Relaxed structures from a DFT study of BCl3 adsorbed on Mo(111)

They can include metastable forms and reference structures, such as a clean host or a free molecule. Learned potentials proposed many of the starting structures, and made any amorphous part.

A slab (BCl3Mo84), relaxed in rev-vdW-DF2 with the first 42 atoms held:
88
Lattice="11.7814 0 0 -5.8907 10.203 0 0 0 25" pbc="T T F"
Mo 9.257 0.486 6
Mo 1.683 1.943 6
Mo 5.891 3.401 6
Mo -1.683 4.859 6
Mo 2.525 6.316 6
Mo 6.732 7.774 6
Mo -0.841 9.231 6
Mo 6.732 0.972 6.909
Mo -0.841 2.429 6.909
Mo 3.366 3.887 6.909
Mo 7.574 5.344 6.909
Mo 0 6.802 6.909
Mo 4.208 8.26 6.909
Mo -3.366 9.717 6.909
Mo 0 0 7.818
Mo 4.208 1.458 7.818
Mo 8.415 2.915 7.818
Mo 0.842 4.373 7.818
Mo 5.049 5.83 7.818
Mo -2.525 7.288 7.818
Mo 1.683 8.745 7.818
Mo 9.257 0.486 8.727
Mo 1.683 1.943 8.727
Mo 5.891 3.401 8.727
Mo -1.683 4.859 8.727
Mo 2.525 6.316 8.727
Mo 6.732 7.774 8.727
Mo -0.841 9.231 8.727
Mo 6.732 0.972 9.636
Mo -0.841 2.429 9.636
Mo 3.366 3.887 9.636
Mo 7.574 5.344 9.636
Mo 0 6.802 9.636
Mo 4.208 8.26 9.636
Mo -3.366 9.717 9.636
Mo 0 0 10.545
Mo 4.208 1.458 10.545
Mo 8.415 2.915 10.545
Mo 0.842 4.373 10.545
Mo 5.049 5.83 10.545
Mo -2.525 7.288 10.545
Mo 1.683 8.745 10.545
Mo 9.261 0.484 11.461
Mo 1.68 1.943 11.468
Mo 5.889 3.405 11.462
Mo -1.681 4.861 11.47
Mo 2.525 6.314 11.47
Mo 6.732 7.775 11.475
Mo -0.845 9.228 11.462
Mo 6.731 0.966 12.318
Mo -0.852 2.427 12.399
Mo 3.365 3.873 12.399
Mo 7.574 5.332 12.401
Mo 0.004 6.802 12.4
Mo 4.199 8.255 12.402
Mo -3.364 9.718 12.402
Mo 4.227 1.451 13.262
Mo 8.393 2.892 13.262
Mo 0.837 4.37 13.298
Mo 5.043 5.829 13.299
Mo -2.533 7.286 13.298
Mo 1.67 8.768 13.261
Mo 5.887 10.2 13.299
Mo 9.235 0.485 14.245
Mo 5.886 3.381 14.241
Mo -0.84 9.238 14.244
Mo 1.702 1.934 14.273
Mo -1.71 4.834 14.273
Mo 2.506 6.337 14.277
Mo 6.723 7.77 14.29
Mo -0.877 2.427 15.022
Mo 3.371 3.857 15.023
Mo 7.572 5.302 15.027
Mo 0.005 6.821 15.022
Mo 4.164 8.267 15.03
Mo -3.346 9.738 15.031
Mo 6.721 0.965 15.056
Mo 11.778 0 15.736
Mo 0.83 4.367 15.734
Mo 5.032 5.828 15.734
Mo -2.536 7.274 15.735
Mo 4.189 1.453 15.843
Mo 8.409 2.92 15.839
Mo 1.676 8.728 15.84
B 6.68 0.971 17.349
Cl 4.945 1.302 18.218
Cl 7.829 2.305 18.2
Cl 1.363 9.506 18.2

A slab (BCl3Mo84), relaxed in rev-vdW-DF2 with the first 42 atoms held:
88
Lattice="11.7814 0 0 -5.8907 10.203 0 0 0 25" pbc="T T F"
Mo 9.257 0.486 6
Mo 1.683 1.943 6
Mo 5.891 3.401 6
Mo -1.683 4.859 6
Mo 2.525 6.316 6
Mo 6.732 7.774 6
Mo -0.841 9.231 6
Mo 6.732 0.972 6.909
Mo -0.841 2.429 6.909
Mo 3.366 3.887 6.909
Mo 7.574 5.344 6.909
Mo 0 6.802 6.909
Mo 4.208 8.26 6.909
Mo -3.366 9.717 6.909
Mo 0 0 7.818
Mo 4.208 1.458 7.818
Mo 8.415 2.915 7.818
Mo 0.842 4.373 7.818
Mo 5.049 5.83 7.818
Mo -2.525 7.288 7.818
Mo 1.683 8.745 7.818
Mo 9.257 0.486 8.727
Mo 1.683 1.943 8.727
Mo 5.891 3.401 8.727
Mo -1.683 4.859 8.727
Mo 2.525 6.316 8.727
Mo 6.732 7.774 8.727
Mo -0.841 9.231 8.727
Mo 6.732 0.972 9.636
Mo -0.841 2.429 9.636
Mo 3.366 3.887 9.636
Mo 7.574 5.344 9.636
Mo 0 6.802 9.636
Mo 4.208 8.26 9.636
Mo -3.366 9.717 9.636
Mo 0 0 10.545
Mo 4.208 1.458 10.545
Mo 8.415 2.915 10.545
Mo 0.842 4.373 10.545
Mo 5.049 5.83 10.545
Mo -2.525 7.288 10.545
Mo 1.683 8.745 10.545
Mo 9.257 0.483 11.47
Mo 1.682 1.945 11.476
Mo 5.887 3.398 11.462
Mo -1.678 4.857 11.461
Mo 2.522 6.316 11.469
Mo 6.731 7.778 11.463
Mo -0.839 9.233 11.47
Mo 7.572 5.339 12.317
Mo 6.736 0.972 12.399
Mo -0.851 2.425 12.402
Mo 3.369 3.888 12.402
Mo -0.009 6.801 12.398
Mo 4.207 8.246 12.399
Mo -3.365 9.706 12.401
Mo 4.2 1.456 13.298
Mo 8.402 2.937 13.259
Mo 0.838 4.37 13.299
Mo 5.071 5.824 13.263
Mo -2.546 7.265 13.263
Mo 1.68 8.743 13.298
Mo 5.885 10.202 13.299
Mo 5.893 3.408 14.245
Mo -1.704 4.858 14.244
Mo 6.729 7.754 14.243
Mo 9.239 0.506 14.278
Mo 1.674 1.94 14.29
Mo 2.544 6.308 14.274
Mo -0.868 9.207 14.274
Mo 6.738 0.991 15.022
Mo -0.884 2.437 15.03
Mo 3.388 3.908 15.031
Mo -0.035 6.799 15.021
Mo 4.214 8.229 15.024
Mo -3.366 9.675 15.028
Mo 7.565 5.335 15.055
Mo 4.198 1.443 15.734
Mo 0.838 4.372 15.735
Mo 1.672 8.74 15.734
Mo 5.873 10.2 15.735
Mo 8.409 2.899 15.84
Mo 5.029 5.826 15.843
Mo -2.529 7.293 15.838
B 7.551 5.318 17.347
Cl 8.138 3.654 18.21
Cl 5.816 5.639 18.212
Cl -3.083 6.659 18.201

A slab (BCl3Mo84), relaxed in rev-vdW-DF2 with the first 42 atoms held:
88
Lattice="11.7814 0 0 -5.8907 10.203 0 0 0 25" pbc="T T F"
Mo 9.257 0.486 6
Mo 1.683 1.943 6
Mo 5.891 3.401 6
Mo -1.683 4.859 6
Mo 2.525 6.316 6
Mo 6.732 7.774 6
Mo -0.841 9.231 6
Mo 6.732 0.972 6.909
Mo -0.841 2.429 6.909
Mo 3.366 3.887 6.909
Mo 7.574 5.344 6.909
Mo 0 6.802 6.909
Mo 4.208 8.26 6.909
Mo -3.366 9.717 6.909
Mo 0 0 7.818
Mo 4.208 1.458 7.818
Mo 8.415 2.915 7.818
Mo 0.842 4.373 7.818
Mo 5.049 5.83 7.818
Mo -2.525 7.288 7.818
Mo 1.683 8.745 7.818
Mo 9.257 0.486 8.727
Mo 1.683 1.943 8.727
Mo 5.891 3.401 8.727
Mo -1.683 4.859 8.727
Mo 2.525 6.316 8.727
Mo 6.732 7.774 8.727
Mo -0.841 9.231 8.727
Mo 6.732 0.972 9.636
Mo -0.841 2.429 9.636
Mo 3.366 3.887 9.636
Mo 7.574 5.344 9.636
Mo 0 6.802 9.636
Mo 4.208 8.26 9.636
Mo -3.366 9.717 9.636
Mo 0 0 10.545
Mo 4.208 1.458 10.545
Mo 8.415 2.915 10.545
Mo 0.842 4.373 10.545
Mo 5.049 5.83 10.545
Mo -2.525 7.288 10.545
Mo 1.683 8.745 10.545
Mo 9.25 0.484 11.461
Mo 1.687 1.947 11.464
Mo 5.887 3.407 11.467
Mo -1.681 4.857 11.47
Mo 2.53 6.315 11.47
Mo 6.735 7.769 11.468
Mo -0.847 9.231 11.465
Mo 6.727 0.966 12.39
Mo -0.841 2.422 12.397
Mo 3.364 3.888 12.401
Mo 7.569 5.338 12.401
Mo -0.001 6.799 12.397
Mo 4.206 8.251 12.406
Mo -3.37 9.712 12.398
Mo 5.886 10.2 13.237
Mo 4.209 1.466 13.288
Mo 8.408 2.913 13.273
Mo 0.83 4.369 13.297
Mo 5.044 5.849 13.306
Mo -2.534 7.274 13.293
Mo 1.674 8.737 13.275
Mo 9.246 0.48 14.205
Mo 1.679 1.923 14.262
Mo 5.898 3.413 14.28
Mo -1.713 4.835 14.279
Mo 2.513 6.328 14.28
Mo 6.713 7.818 14.282
Mo -0.86 9.227 14.274
Mo 6.732 0.96 15.008
Mo -0.844 2.399 15.016
Mo 3.356 3.889 15.016
Mo 7.566 5.337 15.03
Mo -0.008 6.799 15.023
Mo -3.329 9.715 15.018
Mo 4.201 8.296 15.077
Mo 4.216 1.465 15.739
Mo 0.85 4.365 15.738
Mo -2.528 7.268 15.74
Mo 8.399 2.878 15.792
Mo 5.06 5.81 15.75
Mo 1.595 8.731 15.782
Mo 5.862 10.198 15.829
B 4.184 10.192 17.354
Cl 9.228 1.649 17.895
Cl 2.986 8.825 17.959
Cl 5.809 10.06 18.369
